Relaxed point defects in ZrFe3Ge2 (Pnma)

Each is one defect in a periodic cell, named by the atoms that it adds and removes. Nearby atoms may have rearranged, and its site needn't be the most stable one. Unless it was free, the lattice is the bulk crystal's, which may come from another functional.

One Zr vacancy (Fe48Ge32Zr15, net moment 0.4 μB), relaxed in r2SCAN:
95
Lattice="6.2858 -7.9744 0 12.5715 0 0 25.1431 0 13.8782" pbc="T T T"
Ge 10.595 -4.984 0.317
Ge 4.329 -1.008 0.338
Ge 10.615 -0.986 0.338
Ge 16.93 -4.984 0.378
Fe 12.233 -6.985 0.663
Fe 18.539 -6.991 0.708
Fe 5.967 -2.977 0.708
Fe 12.233 -2.983 0.663
Fe 14.595 -4.984 1.321
Fe 8.278 -0.996 1.347
Fe 14.564 -0.998 1.347
Fe 8.326 -4.984 1.38
Fe 9.819 -7.01 1.753
Fe 16.109 -6.97 1.807
Fe 9.819 -2.958 1.753
Fe 16.109 -2.998 1.807
Ge 13.733 -6.949 2.716
Zr 11.812 -4.984 2.745
Ge 13.733 -3.019 2.716
Ge 20.138 -6.931 2.805
Zr 18.231 -4.984 2.815
Ge 7.567 -3.036 2.805
Zr 11.889 -0.99 2.771
Zr 18.175 -1.004 2.771
Ge 23.044 -6.916 4.182
Zr 15.029 -4.984 4.195
Ge 10.472 -3.052 4.182
Zr 15.019 -1.066 4.2
Zr 8.734 -0.927 4.2
Ge 16.929 -6.961 4.256
Ge 16.929 -3.007 4.256
Fe 25.478 -6.944 5.149
Fe 12.906 -3.024 5.149
Fe 19.248 -7.013 5.203
Fe 19.248 -2.955 5.203
Fe 23.917 -4.984 5.558
Fe 11.43 -1.036 5.592
Fe 17.716 -0.958 5.592
Fe 17.795 -4.984 5.651
Ge 20.303 -4.984 6.079
Fe 21.655 -7.008 6.258
Fe 27.954 -6.961 6.283
Fe 15.382 -3.007 6.283
Fe 21.655 -2.96 6.258
Ge 26.31 -4.984 6.618
Ge 13.743 -1.031 6.616
Ge 20.029 -0.962 6.616
Ge 23.951 -6.955 7.256
Ge 30.265 -6.966 7.265
Ge 17.693 -3.002 7.265
Ge 23.951 -3.013 7.256
Fe 22.283 -4.984 7.601
Fe 28.621 -4.984 7.626
Fe 16.061 -1.016 7.604
Fe 22.347 -0.978 7.604
Fe 32.583 -6.952 8.205
Fe 20.012 -3.016 8.205
Fe 26.264 -6.969 8.283
Fe 26.264 -2.999 8.283
Fe 24.75 -4.984 8.721
Fe 18.48 -1.006 8.705
Fe 24.766 -0.988 8.705
Fe 30.975 -4.984 8.775
Ge 33.353 -4.984 9.6
Ge 20.811 -1.003 9.642
Ge 27.097 -0.99 9.642
Zr 28.979 -6.963 9.697
Zr 35.262 -6.976 9.673
Ge 27.09 -4.984 9.672
Zr 22.691 -2.992 9.673
Zr 28.979 -3.004 9.697
Zr 25.834 -6.983 11.135
Zr 32.126 -6.961 11.124
Zr 25.834 -2.985 11.135
Zr 32.126 -3.007 11.124
Ge 30.224 -4.984 11.23
Ge 36.525 -4.984 11.155
Ge 23.958 -0.988 11.156
Ge 30.244 -1.006 11.156
Fe 27.892 -4.984 12.128
Fe 34.17 -4.984 12.064
Fe 27.903 -0.999 12.096
Fe 34.189 -0.995 12.096
Fe 35.703 -6.979 12.54
Fe 35.703 -2.989 12.54
Fe 29.425 -6.982 12.587
Fe 29.425 -2.986 12.587
Fe 31.784 -4.984 13.246
Fe 38.041 -4.984 13.205
Fe 25.482 -0.989 13.206
Fe 31.767 -1.005 13.206
Ge 33.398 -6.966 13.563
Ge 39.676 -6.984 13.558
Ge 27.104 -2.984 13.558
Ge 33.398 -3.002 13.563

One Fe vacancy (Fe47Ge32Zr16, net moment 3.3 μB), relaxed in r2SCAN:
95
Lattice="6.2858 -7.9744 0 12.5715 0 0 25.1431 0 13.8782" pbc="T T T"
Ge 16.909 -4.984 0.316
Ge 4.325 -0.988 0.325
Ge 10.611 -1.005 0.325
Ge 10.554 -4.984 0.356
Fe 18.491 -6.993 0.644
Fe 5.919 -2.975 0.644
Fe 12.233 -6.977 0.678
Fe 12.233 -2.991 0.678
Fe 14.593 -4.984 1.33
Fe 8.286 -1.021 1.299
Fe 14.572 -0.972 1.299
Fe 9.87 -6.978 1.783
Fe 16.094 -6.989 1.762
Fe 9.87 -2.99 1.783
Fe 16.094 -2.979 1.762
Ge 20.075 -6.923 2.634
Ge 7.503 -3.045 2.634
Ge 13.77 -6.988 2.705
Zr 11.893 -4.984 2.734
Zr 18.167 -4.984 2.734
Ge 13.77 -2.98 2.705
Zr 11.9 -0.981 2.749
Zr 18.185 -1.013 2.749
Zr 21.325 -4.984 4.128
Ge 16.898 -6.978 4.201
Ge 23.209 -6.977 4.227
Zr 15.013 -4.984 4.189
Ge 10.638 -2.991 4.227
Ge 16.898 -2.989 4.201
Zr 8.732 -1.019 4.167
Zr 15.018 -0.974 4.167
Fe 19.237 -6.984 5.147
Fe 19.237 -2.984 5.147
Fe 25.538 -6.983 5.157
Fe 12.966 -2.985 5.157
Fe 17.724 -4.984 5.596
Fe 24.019 -4.984 5.592
Fe 11.441 -0.991 5.599
Fe 17.726 -1.002 5.599
Fe 21.663 -6.973 6.249
Fe 21.663 -2.995 6.249
Fe 27.952 -6.985 6.252
Fe 15.381 -2.983 6.252
Ge 20.047 -4.984 6.572
Ge 26.323 -4.984 6.613
Ge 13.756 -0.992 6.603
Ge 20.042 -1.001 6.603
Ge 23.957 -6.977 7.26
Ge 30.242 -6.978 7.26
Ge 17.671 -2.99 7.26
Ge 23.957 -2.991 7.26
Fe 22.33 -4.984 7.611
Fe 28.617 -4.984 7.603
Fe 16.042 -0.991 7.611
Fe 22.327 -1.003 7.611
Fe 26.27 -6.982 8.267
Fe 32.557 -6.975 8.266
Fe 19.985 -2.993 8.266
Fe 26.27 -2.986 8.267
Fe 24.756 -4.984 8.718
Fe 31.042 -4.984 8.704
Fe 18.467 -0.997 8.716
Fe 24.753 -0.996 8.716
Zr 28.972 -6.984 9.679
Zr 35.258 -6.974 9.69
Ge 27.093 -4.984 9.653
Ge 33.374 -4.984 9.654
Zr 22.687 -2.994 9.69
Zr 28.972 -2.984 9.679
Ge 20.801 -1.003 9.663
Ge 27.086 -0.991 9.663
Zr 25.828 -6.975 11.13
Ge 30.22 -4.984 11.14
Zr 25.828 -2.993 11.13
Zr 32.121 -6.971 11.156
Ge 36.512 -4.984 11.176
Zr 32.121 -2.997 11.156
Ge 23.94 -1.001 11.169
Ge 30.226 -0.993 11.169
Fe 27.889 -4.984 12.101
Fe 34.156 -4.984 12.083
Fe 27.879 -0.969 12.118
Fe 34.165 -1.025 12.118
Fe 29.404 -6.977 12.542
Fe 29.404 -2.991 12.542
Fe 35.662 -6.958 12.566
Fe 35.662 -3.01 12.566
Fe 31.749 -4.984 13.18
Fe 38.036 -4.984 13.213
Fe 25.481 -0.999 13.199
Fe 31.767 -0.995 13.199
Ge 39.666 -6.978 13.549
Ge 27.095 -2.99 13.549
Ge 33.38 -6.889 13.627
Ge 33.38 -3.079 13.627

One Ge vacancy (Fe48Ge31Zr16, net moment 0.8 μB), relaxed in r2SCAN:
95
Lattice="6.2858 -7.9744 0 12.5715 0 0 25.1431 0 13.8782" pbc="T T T"
Ge 16.908 -5.004 0.318
Ge 10.602 -0.983 0.319
Ge 4.259 -0.943 0.334
Ge 10.414 -5.049 0.38
Fe 18.532 -6.993 0.591
Fe 12.241 -6.983 0.699
Fe 5.901 -2.954 0.652
Fe 12.195 -3.01 0.681
Fe 14.522 -0.998 1.248
Fe 14.591 -4.99 1.314
Fe 8.289 -1.007 1.295
Fe 16.098 -6.985 1.766
Fe 9.882 -2.973 1.774
Fe 16.112 -2.989 1.752
Fe 9.952 -7.014 1.885
Ge 20.131 -6.901 2.494
Ge 7.52 -3.051 2.62
Ge 13.772 -6.983 2.718
Zr 11.886 -4.983 2.724
Zr 18.183 -4.992 2.723
Ge 13.776 -2.975 2.689
Zr 11.907 -0.967 2.737
Zr 18.206 -1.029 2.758
Zr 21.334 -5.001 4.118
Zr 15.024 -0.954 4.149
Ge 16.907 -6.973 4.197
Zr 15.02 -4.979 4.179
Ge 10.644 -2.989 4.228
Ge 16.903 -2.99 4.201
Zr 8.744 -1.016 4.165
Ge 23.234 -6.986 4.276
Fe 19.276 -6.98 5.078
Fe 19.247 -2.99 5.14
Fe 25.549 -6.983 5.177
Fe 12.974 -2.977 5.15
Fe 17.732 -4.989 5.6
Fe 24.026 -4.976 5.61
Fe 11.452 -0.981 5.604
Fe 17.738 -1.012 5.625
Fe 27.955 -6.982 6.247
Fe 15.376 -2.982 6.244
Fe 21.66 -2.997 6.242
Fe 21.65 -6.972 6.26
Ge 20.045 -4.993 6.567
Ge 26.326 -4.979 6.603
Ge 13.756 -0.979 6.594
Ge 20.046 -1.006 6.598
Ge 23.938 -6.975 7.272
Ge 30.229 -6.973 7.267
Ge 17.651 -2.993 7.271
Ge 23.937 -2.989 7.267
Fe 22.314 -4.979 7.619
Fe 28.603 -4.982 7.605
Fe 16.028 -0.996 7.62
Fe 22.317 -1.001 7.611
Fe 26.248 -6.982 8.251
Fe 32.529 -6.972 8.282
Fe 19.971 -2.994 8.259
Fe 26.252 -2.987 8.257
Fe 24.72 -4.982 8.729
Fe 31.018 -4.976 8.705
Fe 18.436 -0.998 8.725
Fe 24.728 -0.999 8.708
Ge 27.069 -4.994 9.646
Zr 28.96 -6.983 9.684
Zr 35.223 -6.975 9.691
Ge 33.336 -4.987 9.662
Zr 22.654 -2.995 9.701
Zr 28.939 -2.986 9.692
Ge 20.778 -0.993 9.654
Ge 27.049 -0.991 9.656
Zr 25.784 -6.974 11.128
Ge 30.212 -4.987 11.137
Zr 25.792 -3.016 11.116
Zr 32.086 -2.974 11.15
Ge 36.462 -4.99 11.198
Ge 23.927 -0.998 11.161
Ge 30.179 -0.99 11.186
Zr 32.154 -6.976 11.269
Fe 27.863 -4.983 12.098
Fe 34.098 -4.984 12.106
Fe 27.818 -0.985 12.109
Fe 34.138 -1.017 12.11
Fe 29.382 -6.974 12.523
Fe 35.651 -6.967 12.596
Fe 29.38 -3 12.565
Fe 35.649 -2.997 12.58
Fe 31.745 -4.964 13.179
Fe 37.974 -4.997 13.227
Fe 25.459 -1.027 13.185
Fe 31.725 -0.984 13.202
Ge 39.647 -6.975 13.539
Ge 27.06 -3.012 13.541
Ge 33.36 -3.055 13.618
Fe 33.515 -6.892 13.787
